Relaxed structures from a DFT study of W on an inner site of N in free-standing monolayer WSi2N4

They can include metastable forms and reference structures, such as a clean host or a free molecule. Learned potentials proposed many of the starting structures, and made any amorphous part.

A slab (N143Si72W37, charge -2, net moment 1 μB), relaxed in HSE06:
252
Lattice="17.3367 0 0 -8.6683 15.014 0 0 0 23" pbc="T T F"
N 1.449 0.831 7.428
N 4.336 0.834 7.438
N 7.228 0.835 7.442
N 13.002 0.83 7.436
N 15.893 0.831 7.434
N 0.001 3.338 7.432
N 2.888 3.334 7.446
N 5.779 3.336 7.441
N 8.67 3.336 7.444
N 11.561 3.334 7.448
N 14.448 3.335 7.441
N -1.444 5.848 7.419
N 1.444 5.838 7.439
N 4.333 5.836 7.44
N 7.223 5.836 7.439
N 10.114 5.835 7.441
N 13.004 5.834 7.445
N -2.887 8.344 7.433
N 0.002 8.345 7.434
N 2.889 8.34 7.438
N 5.777 8.338 7.438
N 8.668 8.338 7.437
N 11.56 8.337 7.438
N -4.328 10.841 7.431
N -1.44 10.846 7.435
N 1.447 10.845 7.438
N 4.332 10.84 7.439
N 7.222 10.84 7.435
N 10.115 10.839 7.434
N -5.768 13.339 7.416
N -2.882 13.346 7.435
N 0.005 13.348 7.442
N 2.89 13.345 7.445
N 5.772 13.34 7.424
N 8.67 13.34 7.43
N 10.119 0.836 7.452
Si 5.777 1.666 7.947
Si -1.44 4.176 7.939
Si 4.328 4.166 7.95
Si 7.222 4.168 7.947
Si -2.885 6.674 7.941
Si 0 6.673 7.94
Si 2.886 6.669 7.946
Si 5.776 6.669 7.945
Si 8.668 6.67 7.945
Si 11.56 6.669 7.948
Si -4.331 9.175 7.941
Si -1.442 9.177 7.941
Si 1.445 9.176 7.944
Si 4.333 9.173 7.946
Si 7.223 9.174 7.944
Si 10.114 9.174 7.943
Si -5.775 11.678 7.936
Si -2.886 11.678 7.941
Si 0.003 11.679 7.945
Si 2.891 11.678 7.948
Si 5.778 11.678 7.944
Si 8.669 11.677 7.943
Si -7.217 14.177 7.936
Si -4.333 14.179 7.94
Si -1.442 14.181 7.947
Si 7.223 14.176 7.939
Si 0.004 1.666 7.953
Si 2.885 1.664 7.962
Si 8.672 1.668 7.952
Si 11.568 1.666 7.959
Si 14.453 1.663 7.954
Si 1.44 4.166 7.963
Si 10.117 4.167 7.951
Si 13.009 4.165 7.956
Si 1.45 14.181 7.953
Si 4.339 14.179 7.951
N -7.178 14.157 9.649
N 14.436 1.644 9.671
N 0.01 1.669 9.667
N 2.889 1.655 9.681
N 5.782 1.667 9.674
N 8.675 1.668 9.68
N 11.577 1.672 9.69
N -1.44 4.226 9.654
N 1.433 4.176 9.683
N 4.331 4.168 9.676
N 7.224 4.167 9.675
N 10.117 4.166 9.679
N 13.004 4.159 9.684
N -2.892 6.685 9.668
N 0 6.687 9.668
N 2.888 6.675 9.673
N 5.777 6.67 9.673
N 8.667 6.668 9.672
N 11.557 6.668 9.675
N -4.332 9.176 9.669
N -1.443 9.182 9.669
N 1.445 9.181 9.672
N 4.332 9.174 9.673
N 7.221 9.171 9.671
N 10.112 9.169 9.67
N -5.77 11.668 9.663
N -2.884 11.677 9.669
N 0.003 11.681 9.674
N 2.889 11.678 9.676
N 5.775 11.673 9.672
N 8.665 11.668 9.668
N -4.326 14.175 9.667
N -1.439 14.18 9.675
N 1.45 14.182 9.681
N 4.335 14.18 9.681
N 7.186 14.158 9.654
W 8.672 0 10.922
W 11.566 0.001 10.927
W -1.433 2.528 10.87
W 4.331 2.497 10.916
W 7.225 2.5 10.919
W 10.122 2.5 10.925
W 13.032 2.496 10.945
W -2.892 5.02 10.912
W -0.003 5.02 10.913
W 2.883 5.005 10.918
W 5.775 5.001 10.917
W 8.669 5.001 10.918
W 11.562 5 10.923
W -4.335 7.511 10.914
W -1.445 7.516 10.913
W 1.444 7.512 10.915
W 4.331 7.506 10.917
W 7.221 7.503 10.915
W 10.112 7.503 10.914
W -5.777 10.006 10.911
W -2.889 10.012 10.914
W 0 10.013 10.916
W 2.889 10.011 10.918
W 5.777 10.007 10.915
W 8.667 10.005 10.913
W -7.217 12.5 10.903
W -4.331 12.509 10.911
W -1.443 12.513 10.917
W 1.447 12.513 10.921
W 4.335 12.511 10.92
W 7.219 12.507 10.917
W -5.777 15.005 10.91
W -2.888 15.012 10.915
W 5.797 15.006 10.924
W 8.668 14.984 10.867
W 1.426 2.496 10.966
N -1.453 4.202 12.137
N -7.217 14.157 12.129
N 14.581 1.637 12.233
N 2.895 1.651 12.158
N 5.78 1.665 12.159
N 8.67 1.668 12.163
N 11.567 1.667 12.171
N 1.431 4.191 12.165
N 4.332 4.169 12.158
N 7.222 4.169 12.159
N 10.112 4.17 12.163
N 13.01 4.174 12.172
N -2.894 6.684 12.155
N -0.001 6.685 12.156
N 2.887 6.677 12.159
N 5.777 6.671 12.158
N 8.666 6.67 12.157
N 11.555 6.674 12.156
N -4.335 9.177 12.157
N -1.445 9.181 12.158
N 1.443 9.179 12.16
N 4.333 9.174 12.159
N 7.222 9.17 12.155
N 10.112 9.17 12.153
N -5.776 11.67 12.151
N -2.888 11.678 12.157
N 0 11.679 12.161
N 2.889 11.677 12.163
N 5.777 11.672 12.159
N 8.67 11.672 12.157
N -4.331 14.176 12.153
N -1.444 14.179 12.161
N 1.446 14.18 12.165
N 4.339 14.179 12.165
N 7.235 14.198 12.179
W -0.375 1.501 13.029
Si 2.843 1.675 13.877
Si 5.759 1.664 13.891
Si 8.663 1.666 13.894
Si 11.564 1.669 13.901
Si -1.442 4.086 13.868
Si 1.422 4.14 13.885
Si 4.322 4.167 13.887
Si 7.214 4.168 13.89
Si 10.107 4.171 13.893
Si 12.994 4.181 13.908
Si -2.882 6.661 13.888
Si -0.012 6.651 13.891
Si 2.875 6.665 13.891
Si 5.77 6.671 13.888
Si 8.663 6.673 13.887
Si 11.555 6.679 13.887
Si -4.336 9.181 13.889
Si -1.448 9.173 13.89
Si 1.438 9.171 13.892
Si 4.33 9.177 13.891
Si 7.219 9.175 13.886
Si 10.112 9.178 13.883
Si -5.793 11.701 13.884
Si -2.899 11.684 13.889
Si -0.003 11.679 13.893
Si 2.892 11.682 13.895
Si 5.784 11.692 13.89
Si 8.667 11.674 13.893
Si -7.307 14.236 13.852
Si -4.367 14.189 13.887
Si -1.456 14.181 13.892
Si 1.448 14.181 13.897
Si 4.358 14.19 13.9
Si 14.495 1.694 14.017
Si 7.283 14.235 13.958
N 4.315 0.842 14.39
N 7.215 0.836 14.394
N 10.109 0.836 14.398
N 12.999 0.844 14.404
N 1.398 0.875 14.411
N 2.884 3.339 14.39
N 5.772 3.336 14.391
N 8.661 3.337 14.395
N 11.545 3.341 14.399
N -1.452 5.811 14.371
N 1.44 5.832 14.394
N 4.329 5.838 14.391
N 7.218 5.838 14.39
N 10.108 5.842 14.391
N 12.992 5.854 14.393
N -2.893 8.341 14.39
N -0.006 8.335 14.391
N 2.886 8.34 14.392
N 5.775 8.338 14.39
N 8.666 8.34 14.387
N 11.554 8.345 14.389
N -1.45 10.846 14.392
N 1.442 10.844 14.394
N 4.335 10.844 14.393
N 7.219 10.835 14.389
N 10.115 10.836 14.386
N -4.343 10.851 14.388
N -0.004 13.348 14.395
N 2.895 13.35 14.395
N 5.794 13.348 14.388
N 8.676 13.306 14.438
N -5.817 13.367 14.366
N -2.905 13.352 14.39
N 0.004 3.312 14.453
N 14.41 3.374 14.461
N 15.809 0.792 14.76
Si 0.104 1.734 15.584

A slab (N143Si72W37, charge +1), relaxed in rev-vdW-DF2:
252
Lattice="17.4433 0 0 -8.7216 15.1063 0 0 0 23" pbc="T T F"
N 1.465 0.837 7.4
N 4.374 0.84 7.426
N 7.283 0.844 7.446
N 15.988 0.839 7.428
N 0.004 3.368 7.401
N 2.913 3.361 7.424
N 5.822 3.36 7.439
N 14.538 3.358 7.445
N -1.45 5.898 7.405
N 1.461 5.886 7.426
N 4.367 5.88 7.439
N 7.271 5.876 7.45
N -2.9 8.403 7.436
N 0.013 8.41 7.433
N 2.918 8.403 7.446
N 11.632 8.394 7.45
N -4.347 10.911 7.435
N -1.436 10.92 7.44
N -5.792 13.42 7.405
N -2.886 13.43 7.433
N 8.723 13.429 7.445
N 10.189 0.846 7.469
N 13.087 0.841 7.464
N 8.728 3.36 7.454
N 11.633 3.358 7.46
N 10.177 5.875 7.454
N 13.085 5.875 7.451
N 5.82 8.396 7.454
N 8.723 8.394 7.454
N 1.472 10.924 7.454
N 4.374 10.919 7.469
N 7.27 10.913 7.459
N 10.177 10.912 7.451
N 0.021 13.437 7.454
N 2.925 13.438 7.477
N 5.819 13.431 7.464
Si 0.011 1.685 7.88
Si 2.917 1.68 7.912
Si 5.824 1.681 7.927
Si 8.73 1.684 7.947
Si 14.543 1.68 7.931
Si -1.445 4.218 7.886
Si 1.46 4.204 7.912
Si 4.365 4.199 7.924
Si 7.271 4.198 7.939
Si 10.178 4.198 7.947
Si 13.085 4.199 7.941
Si -2.902 6.726 7.921
Si 0.008 6.729 7.912
Si 2.914 6.721 7.927
Si 5.817 6.715 7.939
Si 8.722 6.714 7.943
Si 11.63 6.716 7.942
Si -4.354 9.236 7.931
Si -1.443 9.242 7.927
Si 1.466 9.243 7.935
Si 4.369 9.236 7.947
Si 7.271 9.233 7.947
Si 10.177 9.232 7.941
Si -5.801 11.748 7.92
Si -2.892 11.753 7.927
Si 0.016 11.758 7.94
Si 8.725 11.75 7.94
Si -7.245 14.264 7.885
Si -4.343 14.266 7.912
Si -1.438 14.272 7.935
Si 7.273 14.272 7.931
Si 11.638 1.685 7.96
Si 2.921 11.757 7.956
Si 5.824 11.754 7.959
Si 1.468 14.275 7.956
Si 4.373 14.274 7.966
N 0.004 1.681 9.624
N -1.442 4.269 9.628
N -7.199 14.24 9.627
N 2.909 1.669 9.654
N 5.822 1.678 9.674
N 8.734 1.682 9.694
N 11.657 1.688 9.713
N 14.536 1.659 9.691
N 1.446 4.202 9.655
N 4.361 4.196 9.67
N 7.269 4.195 9.686
N 10.179 4.193 9.696
N 13.081 4.184 9.692
N -2.911 6.732 9.669
N 0.004 6.738 9.66
N 2.911 6.721 9.674
N 5.814 6.715 9.686
N 8.719 6.712 9.69
N 11.625 6.711 9.688
N -4.358 9.233 9.678
N -1.447 9.243 9.674
N 1.464 9.245 9.682
N 4.37 9.24 9.694
N 7.267 9.237 9.695
N 10.171 9.23 9.688
N -5.801 11.737 9.668
N -2.894 11.749 9.674
N 0.015 11.758 9.686
N 2.927 11.763 9.704
N 5.837 11.768 9.713
N 8.711 11.754 9.691
N -4.338 14.259 9.659
N -1.437 14.27 9.682
N 1.475 14.277 9.704
N 4.389 14.283 9.724
N 7.251 14.277 9.691
W -1.446 2.593 10.843
W -8.652 15.075 10.843
W 8.731 0.004 10.945
W 1.431 2.504 10.915
W 4.357 2.514 10.914
W 7.268 2.517 10.938
W 2.902 5.034 10.914
W 5.809 5.032 10.935
W 8.719 5.033 10.944
W 11.629 5.035 10.946
W -2.915 5.063 10.917
W 0.005 5.061 10.9
W -4.363 7.56 10.931
W -1.452 7.566 10.922
W 1.457 7.562 10.925
W 4.36 7.553 10.938
W 7.265 7.552 10.943
W 10.172 7.551 10.94
W -5.81 10.066 10.931
W -2.902 10.074 10.929
W 0.007 10.078 10.934
W 2.915 10.077 10.945
W 8.721 10.072 10.946
W -7.248 12.569 10.917
W -4.348 12.584 10.922
W -1.444 12.591 10.934
W 1.465 12.595 10.949
W -5.789 15.098 10.899
W -2.898 15.105 10.924
W 11.646 0.01 10.966
W 14.566 0.017 10.975
W 10.184 2.52 10.954
W 13.113 2.524 10.971
W 5.821 10.077 10.954
W 4.378 12.598 10.965
W 7.289 12.611 10.971
N 2.89 1.666 12.14
N -1.46 4.242 12.143
N 1.434 4.187 12.141
N -7.231 14.238 12.142
N 5.803 1.675 12.179
N 8.719 1.68 12.197
N 11.646 1.687 12.214
N 4.344 4.186 12.177
N 7.259 4.192 12.192
N 10.174 4.197 12.201
N 13.095 4.205 12.202
N -2.908 6.725 12.18
N 0 6.72 12.169
N 2.898 6.706 12.18
N 5.806 6.708 12.192
N 8.717 6.711 12.195
N 11.628 6.716 12.19
N -4.358 9.233 12.185
N -1.451 9.235 12.183
N 1.455 9.233 12.188
N 4.361 9.229 12.197
N 7.268 9.23 12.201
N 10.176 9.23 12.19
N -5.805 11.744 12.179
N -2.902 11.75 12.182
N 0.005 11.752 12.192
N 2.915 11.753 12.204
N 5.83 11.76 12.214
N 8.736 11.755 12.201
N -4.355 14.264 12.168
N -1.452 14.268 12.187
N 1.46 14.272 12.204
N 4.382 14.279 12.222
N 14.697 1.659 12.31
N 7.332 14.416 12.31
W -0.501 1.389 12.834
Si 2.835 1.667 13.86
Si 5.775 1.672 13.925
Si 8.694 1.677 13.942
Si 1.408 4.14 13.861
Si -1.483 4.176 13.886
Si 4.328 4.177 13.922
Si 7.244 4.188 13.938
Si 10.155 4.197 13.947
Si 13.059 4.206 13.949
Si -2.914 6.711 13.926
Si -0.011 6.695 13.913
Si 2.882 6.683 13.925
Si 5.795 6.697 13.937
Si 8.708 6.706 13.941
Si 11.618 6.715 13.936
Si -4.364 9.23 13.931
Si -1.458 9.226 13.928
Si 1.443 9.217 13.933
Si 4.346 9.208 13.942
Si 7.259 9.213 13.946
Si 10.171 9.222 13.936
Si -5.82 11.745 13.926
Si -2.914 11.749 13.928
Si -0.009 11.744 13.937
Si 2.895 11.736 13.948
Si 8.718 11.725 13.948
Si -7.301 14.252 13.885
Si -4.383 14.268 13.913
Si -1.472 14.266 13.933
Si 1.436 14.264 13.948
Si 11.598 1.683 13.957
Si 5.803 11.72 13.957
Si 4.341 14.256 13.967
Si 14.502 1.676 14.101
Si 7.249 14.239 14.1
N 1.285 0.864 14.267
N -0.062 3.201 14.27
N 4.299 0.84 14.398
N 7.236 0.838 14.425
N 10.151 0.838 14.44
N 2.855 3.327 14.395
N 5.783 3.347 14.422
N 8.701 3.355 14.434
N 11.612 3.361 14.444
N -1.464 5.848 14.404
N 1.423 5.821 14.399
N 4.337 5.853 14.422
N 7.252 5.866 14.431
N 10.166 5.874 14.434
N 13.073 5.88 14.429
N -2.911 8.387 14.422
N -0.01 8.373 14.418
N 2.89 8.365 14.425
N 5.802 8.376 14.434
N 8.717 8.384 14.434
N 11.626 8.391 14.427
N -4.368 10.91 14.421
N -1.462 10.905 14.424
N 1.442 10.897 14.431
N 4.348 10.889 14.439
N 7.263 10.894 14.443
N 10.175 10.9 14.429
N -5.843 13.433 14.403
N -2.929 13.429 14.417
N -0.017 13.424 14.431
N 2.891 13.418 14.443
N 13.042 0.831 14.474
N 14.513 3.371 14.469
N 5.787 13.397 14.474
N 8.723 13.401 14.468
N 15.926 0.802 14.712
Si 0.056 1.71 15.6

A slab (N143Si72W37, net moment 1 μB), relaxed in rev-vdW-DF2:
252
Lattice="17.4433 0 0 -8.7216 15.1063 0 0 0 23" pbc="T T F"
N 1.464 0.837 7.392
N 4.371 0.839 7.418
N 7.279 0.842 7.434
N 13.082 0.838 7.434
N 15.988 0.838 7.408
N 0.003 3.368 7.392
N 2.911 3.359 7.418
N 5.819 3.359 7.429
N 8.726 3.359 7.44
N 11.632 3.357 7.443
N 14.536 3.359 7.425
N -1.451 5.894 7.398
N 1.459 5.883 7.418
N 4.365 5.878 7.429
N 7.27 5.876 7.436
N 10.177 5.875 7.44
N 13.084 5.875 7.438
N -2.902 8.401 7.425
N 0.009 8.406 7.423
N 2.915 8.4 7.434
N 5.818 8.395 7.44
N 8.722 8.394 7.44
N 11.631 8.393 7.437
N -4.351 10.91 7.425
N -1.441 10.917 7.428
N 1.467 10.919 7.438
N 7.269 10.913 7.443
N 10.176 10.911 7.438
N -5.796 13.42 7.398
N -2.891 13.429 7.423
N 0.015 13.435 7.438
N 5.813 13.428 7.434
N 8.724 13.427 7.425
N 10.185 0.844 7.451
N 4.37 10.916 7.451
N 2.917 13.434 7.452
Si 0.008 1.683 7.881
Si 2.912 1.678 7.915
Si 5.82 1.679 7.924
Si 8.728 1.682 7.939
Si 11.638 1.681 7.946
Si 14.539 1.679 7.917
Si -1.447 4.212 7.892
Si 1.456 4.2 7.915
Si 4.362 4.197 7.922
Si 7.27 4.197 7.932
Si 10.178 4.197 7.938
Si 13.086 4.196 7.934
Si -2.902 6.722 7.918
Si 0.005 6.724 7.912
Si 2.911 6.718 7.924
Si 5.816 6.715 7.932
Si 8.722 6.714 7.935
Si 11.63 6.715 7.934
Si -4.356 9.235 7.926
Si -1.446 9.239 7.923
Si 1.462 9.239 7.929
Si 4.367 9.235 7.939
Si 7.27 9.234 7.938
Si 10.177 9.233 7.934
Si -5.805 11.75 7.918
Si -2.897 11.752 7.923
Si 0.011 11.756 7.932
Si 2.917 11.755 7.944
Si 5.821 11.756 7.946
Si 8.724 11.753 7.933
Si -7.251 14.265 7.892
Si -4.349 14.266 7.911
Si -1.443 14.27 7.929
Si 1.464 14.272 7.944
Si 4.369 14.272 7.946
Si 7.27 14.27 7.917
N 0.008 1.683 9.616
N -1.446 4.256 9.628
N -7.212 14.243 9.628
N 2.908 1.667 9.654
N 5.821 1.678 9.667
N 8.731 1.681 9.683
N 11.653 1.686 9.696
N 14.526 1.66 9.662
N 1.444 4.203 9.654
N 4.361 4.196 9.665
N 7.269 4.195 9.676
N 10.18 4.193 9.683
N 13.083 4.184 9.681
N -2.91 6.727 9.663
N 0.003 6.732 9.656
N 2.91 6.72 9.667
N 5.814 6.715 9.676
N 8.719 6.713 9.679
N 11.626 6.71 9.678
N -4.359 9.233 9.67
N -1.449 9.24 9.667
N 1.461 9.242 9.673
N 4.368 9.239 9.683
N 7.267 9.237 9.683
N 10.171 9.231 9.678
N -5.804 11.74 9.662
N -2.897 11.749 9.667
N 0.011 11.756 9.676
N 2.921 11.759 9.689
N 5.833 11.767 9.696
N 8.711 11.756 9.681
N -4.344 14.26 9.656
N -1.441 14.269 9.673
N 1.469 14.274 9.688
N 4.378 14.277 9.698
N 7.247 14.268 9.662
W -1.445 2.553 10.834
W -8.687 15.096 10.834
W 8.729 0.002 10.933
W 11.644 0.007 10.947
W 14.564 0.016 10.945
W 1.432 2.505 10.922
W 4.357 2.514 10.911
W 7.268 2.517 10.928
W 10.185 2.519 10.94
W 2.902 5.034 10.911
W 5.809 5.033 10.926
W 8.72 5.033 10.932
W 11.632 5.033 10.935
W -2.909 5.052 10.912
W 0.002 5.051 10.899
W -4.361 7.557 10.923
W -1.452 7.562 10.916
W 1.455 7.559 10.918
W 4.36 7.554 10.928
W 7.266 7.553 10.932
W 10.173 7.552 10.93
W -5.811 10.068 10.923
W -2.903 10.073 10.922
W 0.005 10.076 10.925
W 2.913 10.076 10.933
W 5.82 10.079 10.939
W 8.721 10.075 10.935
W -7.255 12.578 10.911
W -4.352 12.585 10.916
W -1.447 12.59 10.925
W 1.462 12.594 10.936
W 4.375 12.598 10.947
W -5.8 15.1 10.899
W -2.901 15.105 10.918
W 13.114 2.519 10.956
W 7.285 12.615 10.956
N 2.895 1.665 12.145
N -1.457 4.217 12.138
N 1.436 4.192 12.145
N -7.252 14.253 12.138
N 5.807 1.675 12.173
N 8.721 1.679 12.185
N 11.644 1.684 12.197
N 4.348 4.189 12.17
N 7.261 4.193 12.182
N 10.175 4.196 12.188
N 13.095 4.201 12.19
N -2.908 6.721 12.172
N 0 6.718 12.164
N 2.9 6.709 12.173
N 5.808 6.71 12.182
N 8.718 6.712 12.184
N 11.628 6.715 12.18
N -4.359 9.233 12.177
N -1.452 9.235 12.175
N 1.455 9.233 12.179
N 4.361 9.231 12.185
N 7.268 9.232 12.188
N 10.176 9.231 12.18
N -5.809 11.745 12.171
N -2.904 11.75 12.175
N 0.004 11.751 12.182
N 2.913 11.752 12.19
N 5.826 11.76 12.197
N 8.733 11.758 12.19
N -4.358 14.265 12.164
N -1.452 14.267 12.179
N 1.459 14.271 12.19
N 4.38 14.278 12.2
N 14.707 1.66 12.28
N 7.338 14.424 12.28
W -0.456 1.416 12.922
Si 2.844 1.67 13.868
Si 5.782 1.672 13.916
Si 8.702 1.677 13.929
Si 11.61 1.682 13.938
Si 1.415 4.146 13.869
Si -1.471 4.162 13.88
Si 4.335 4.181 13.913
Si 7.249 4.19 13.925
Si 10.161 4.196 13.932
Si 13.067 4.203 13.936
Si -2.91 6.707 13.916
Si -0.009 6.693 13.907
Si 2.886 6.689 13.917
Si 5.799 6.701 13.925
Si 8.712 6.708 13.928
Si 11.622 6.715 13.924
Si -4.363 9.23 13.921
Si -1.457 9.226 13.919
Si 1.445 9.219 13.922
Si 4.349 9.215 13.929
Si 7.261 9.219 13.932
Si 10.173 9.225 13.923
Si -2.914 11.75 13.919
Si -0.007 11.746 13.925
Si 2.9 11.741 13.933
Si 5.808 11.731 13.938
Si 8.72 11.733 13.935
Si -5.821 11.75 13.915
Si -7.306 14.269 13.879
Si -4.384 14.27 13.907
Si -1.468 14.266 13.922
Si 1.443 14.265 13.933
Si 4.352 14.262 13.943
Si 14.527 1.679 14.071
Si 7.264 14.259 14.07
N 1.327 0.865 14.319
N -0.041 3.236 14.321
N 4.314 0.841 14.4
N 7.244 0.838 14.419
N 10.158 0.839 14.429
N 2.87 3.336 14.397
N 5.792 3.35 14.416
N 8.706 3.355 14.426
N 11.615 3.36 14.432
N -1.462 5.847 14.397
N 1.432 5.833 14.401
N 4.343 5.858 14.416
N 7.256 5.868 14.423
N 10.168 5.875 14.425
N 13.075 5.88 14.422
N -2.91 8.387 14.416
N -0.008 8.375 14.413
N 2.895 8.372 14.419
N 5.805 8.38 14.426
N 8.718 8.386 14.425
N 11.626 8.391 14.42
N -4.367 10.911 14.416
N -1.46 10.906 14.418
N 1.446 10.901 14.423
N 4.352 10.895 14.429
N 7.264 10.897 14.432
N 10.176 10.901 14.422
N -5.842 13.434 14.396
N -2.926 13.43 14.413
N -0.012 13.426 14.423
N 2.898 13.423 14.43
N 13.054 0.836 14.451
N 14.514 3.375 14.466
N 5.797 13.405 14.451
N 8.726 13.4 14.465
N 15.914 0.796 14.747
Si 0.066 1.716 15.608

A slab (N143Si72W37, charge -1), relaxed in rev-vdW-DF2:
252
Lattice="17.4433 0 0 -8.7216 15.1063 0 0 0 23" pbc="T T F"
N 1.462 0.837 7.395
N 4.367 0.84 7.416
N 7.276 0.842 7.427
N 10.183 0.843 7.441
N 13.081 0.837 7.422
N 15.989 0.839 7.407
N 0.003 3.365 7.395
N 2.909 3.358 7.418
N 5.817 3.358 7.423
N 8.725 3.358 7.43
N 11.631 3.356 7.433
N 14.536 3.359 7.417
N -1.452 5.891 7.396
N 1.457 5.88 7.416
N 4.363 5.877 7.423
N 7.269 5.875 7.427
N 10.176 5.874 7.429
N 13.084 5.874 7.43
N -2.903 8.399 7.418
N 0.007 8.402 7.418
N 2.913 8.398 7.427
N 5.817 8.395 7.43
N 8.722 8.393 7.429
N 11.63 8.393 7.428
N -4.353 10.91 7.418
N -1.444 10.916 7.421
N 1.463 10.917 7.43
N 4.368 10.915 7.441
N 7.269 10.913 7.433
N 10.175 10.911 7.43
N -5.8 13.422 7.396
N -2.895 13.429 7.418
N 0.011 13.433 7.43
N 2.913 13.431 7.439
N 5.812 13.427 7.422
N 8.724 13.427 7.417
Si 0.006 1.682 7.901
Si 2.908 1.678 7.927
Si 5.817 1.679 7.926
Si 8.726 1.681 7.936
Si 11.638 1.68 7.943
Si 14.539 1.679 7.92
Si -1.448 4.207 7.904
Si 1.453 4.197 7.927
Si 4.359 4.195 7.925
Si 7.268 4.196 7.93
Si 10.179 4.196 7.935
Si 13.087 4.195 7.934
Si -2.902 6.719 7.92
Si 0.003 6.72 7.916
Si 2.908 6.716 7.926
Si 5.814 6.714 7.93
Si 8.722 6.714 7.931
Si 11.631 6.714 7.932
Si -4.356 9.234 7.926
Si -1.448 9.237 7.923
Si 1.459 9.237 7.929
Si 4.365 9.235 7.936
Si 7.269 9.235 7.935
Si 10.176 9.233 7.932
Si -5.807 11.751 7.92
Si -2.9 11.752 7.923
Si 0.008 11.754 7.931
Si 2.914 11.754 7.941
Si 5.82 11.757 7.943
Si 8.723 11.754 7.934
Si -7.256 14.267 7.904
Si -4.354 14.267 7.916
Si -1.446 14.27 7.929
Si 1.462 14.271 7.941
Si 4.367 14.271 7.941
Si 7.27 14.27 7.92
N 0.008 1.683 9.63
N -1.448 4.248 9.633
N -7.22 14.246 9.633
N 2.906 1.668 9.661
N 5.819 1.678 9.666
N 8.729 1.68 9.677
N 11.651 1.685 9.689
N 14.522 1.66 9.656
N 1.444 4.2 9.661
N 4.36 4.195 9.665
N 7.269 4.195 9.671
N 10.179 4.193 9.677
N 13.083 4.184 9.677
N -2.909 6.726 9.66
N 0.002 6.728 9.657
N 2.909 6.718 9.666
N 5.814 6.715 9.671
N 8.72 6.713 9.672
N 11.627 6.711 9.672
N -4.359 9.233 9.666
N -1.449 9.239 9.664
N 1.459 9.24 9.67
N 4.366 9.238 9.677
N 7.267 9.237 9.677
N 10.171 9.232 9.672
N -5.805 11.742 9.661
N -2.899 11.749 9.664
N 0.009 11.754 9.672
N 2.917 11.757 9.682
N 5.831 11.765 9.689
N 8.712 11.756 9.677
N -4.348 14.262 9.657
N -1.444 14.268 9.67
N 1.465 14.272 9.682
N 4.371 14.273 9.687
N 7.245 14.264 9.656
W -1.447 2.536 10.846
W -8.703 15.103 10.846
W 8.727 0.001 10.929
W 11.641 0.006 10.94
W 14.56 0.014 10.935
W 1.432 2.505 10.941
W 4.356 2.514 10.914
W 7.268 2.516 10.925
W 10.184 2.518 10.933
W -2.908 5.049 10.911
W -0.001 5.047 10.904
W 2.901 5.034 10.914
W 5.81 5.033 10.922
W 8.721 5.034 10.926
W 11.632 5.032 10.929
W -4.361 7.557 10.919
W -1.452 7.56 10.915
W 1.454 7.558 10.918
W 4.36 7.554 10.924
W 7.266 7.553 10.926
W 10.173 7.552 10.923
W -5.812 10.069 10.919
W -2.904 10.073 10.92
W 0.003 10.075 10.923
W 2.911 10.075 10.929
W 5.819 10.079 10.933
W 8.721 10.075 10.929
W -7.257 12.581 10.911
W -4.354 12.586 10.915
W -1.448 12.59 10.923
W 1.46 12.592 10.931
W 4.372 12.597 10.94
W -5.805 15.1 10.904
W -2.903 15.104 10.918
W 13.113 2.518 10.952
W 7.283 12.615 10.952
N -1.46 4.209 12.136
N -7.26 14.255 12.136
N 2.9 1.663 12.157
N 5.81 1.675 12.172
N 8.722 1.679 12.18
N 11.64 1.683 12.19
N 1.437 4.198 12.157
N 4.354 4.192 12.169
N 7.264 4.194 12.176
N 10.174 4.196 12.181
N 13.093 4.202 12.187
N -2.909 6.721 12.168
N 0 6.718 12.165
N 2.902 6.712 12.172
N 5.811 6.711 12.176
N 8.719 6.712 12.177
N 11.627 6.715 12.174
N -4.359 9.232 12.173
N -1.452 9.234 12.173
N 1.454 9.233 12.177
N 4.362 9.232 12.18
N 7.268 9.231 12.181
N 10.175 9.23 12.174
N -5.81 11.745 12.168
N -2.904 11.749 12.173
N 0.003 11.751 12.179
N 2.911 11.751 12.185
N 5.824 11.757 12.19
N 8.732 11.756 12.188
N -4.358 14.265 12.165
N -1.452 14.267 12.177
N 1.458 14.27 12.185
N 4.376 14.276 12.192
N 14.697 1.657 12.261
N 7.33 14.417 12.261
W -0.452 1.418 13.01
Si 2.853 1.675 13.884
Si 5.788 1.672 13.915
Si 8.708 1.676 13.923
Si 11.62 1.681 13.931
Si -1.459 4.12 13.877
Si 1.424 4.151 13.884
Si 4.342 4.185 13.91
Si 7.254 4.19 13.919
Si 10.165 4.196 13.924
Si 13.07 4.204 13.935
Si -2.903 6.699 13.912
Si -0.013 6.685 13.909
Si 2.888 6.694 13.915
Si 5.803 6.705 13.918
Si 8.715 6.71 13.919
Si 11.625 6.716 13.916
Si -4.362 9.231 13.917
Si -1.457 9.224 13.916
Si 1.445 9.22 13.919
Si 4.352 9.221 13.923
Si 7.262 9.223 13.924
Si 10.175 9.227 13.916
Si -0.006 11.746 13.921
Si 2.904 11.746 13.928
Si 5.813 11.74 13.931
Si 8.722 11.735 13.935
Si -5.825 11.76 13.913
Si -2.916 11.751 13.916
Si -7.336 14.3 13.878
Si -4.392 14.271 13.909
Si -1.468 14.266 13.919
Si 1.449 14.266 13.928
Si 4.367 14.27 13.936
Si 14.554 1.689 14.06
Si 7.286 14.277 14.06
N 4.329 0.842 14.409
N 7.252 0.838 14.419
N 10.163 0.839 14.427
N 13.061 0.843 14.44
N 1.373 0.87 14.382
N -0.013 3.271 14.382
N 2.888 3.346 14.403
N 5.8 3.352 14.416
N 8.71 3.356 14.423
N 11.614 3.361 14.429
N -1.461 5.835 14.39
N 1.44 5.845 14.409
N 4.35 5.864 14.416
N 7.26 5.87 14.42
N 10.169 5.875 14.421
N 13.073 5.884 14.42
N -2.909 8.385 14.416
N -0.007 8.375 14.415
N 2.898 8.378 14.419
N 5.807 8.383 14.423
N 8.719 8.387 14.421
N 11.627 8.391 14.418
N -4.368 10.912 14.416
N -1.46 10.906 14.418
N 1.448 10.903 14.423
N 4.355 10.899 14.426
N 7.264 10.895 14.429
N 10.179 10.897 14.42
N -5.852 13.44 14.391
N -2.926 13.43 14.415
N -0.009 13.426 14.423
N 2.904 13.426 14.427
N 5.807 13.408 14.441
N 14.502 3.384 14.479
N 8.728 13.385 14.479
N 15.887 0.78 14.783
Si 0.115 1.745 15.605
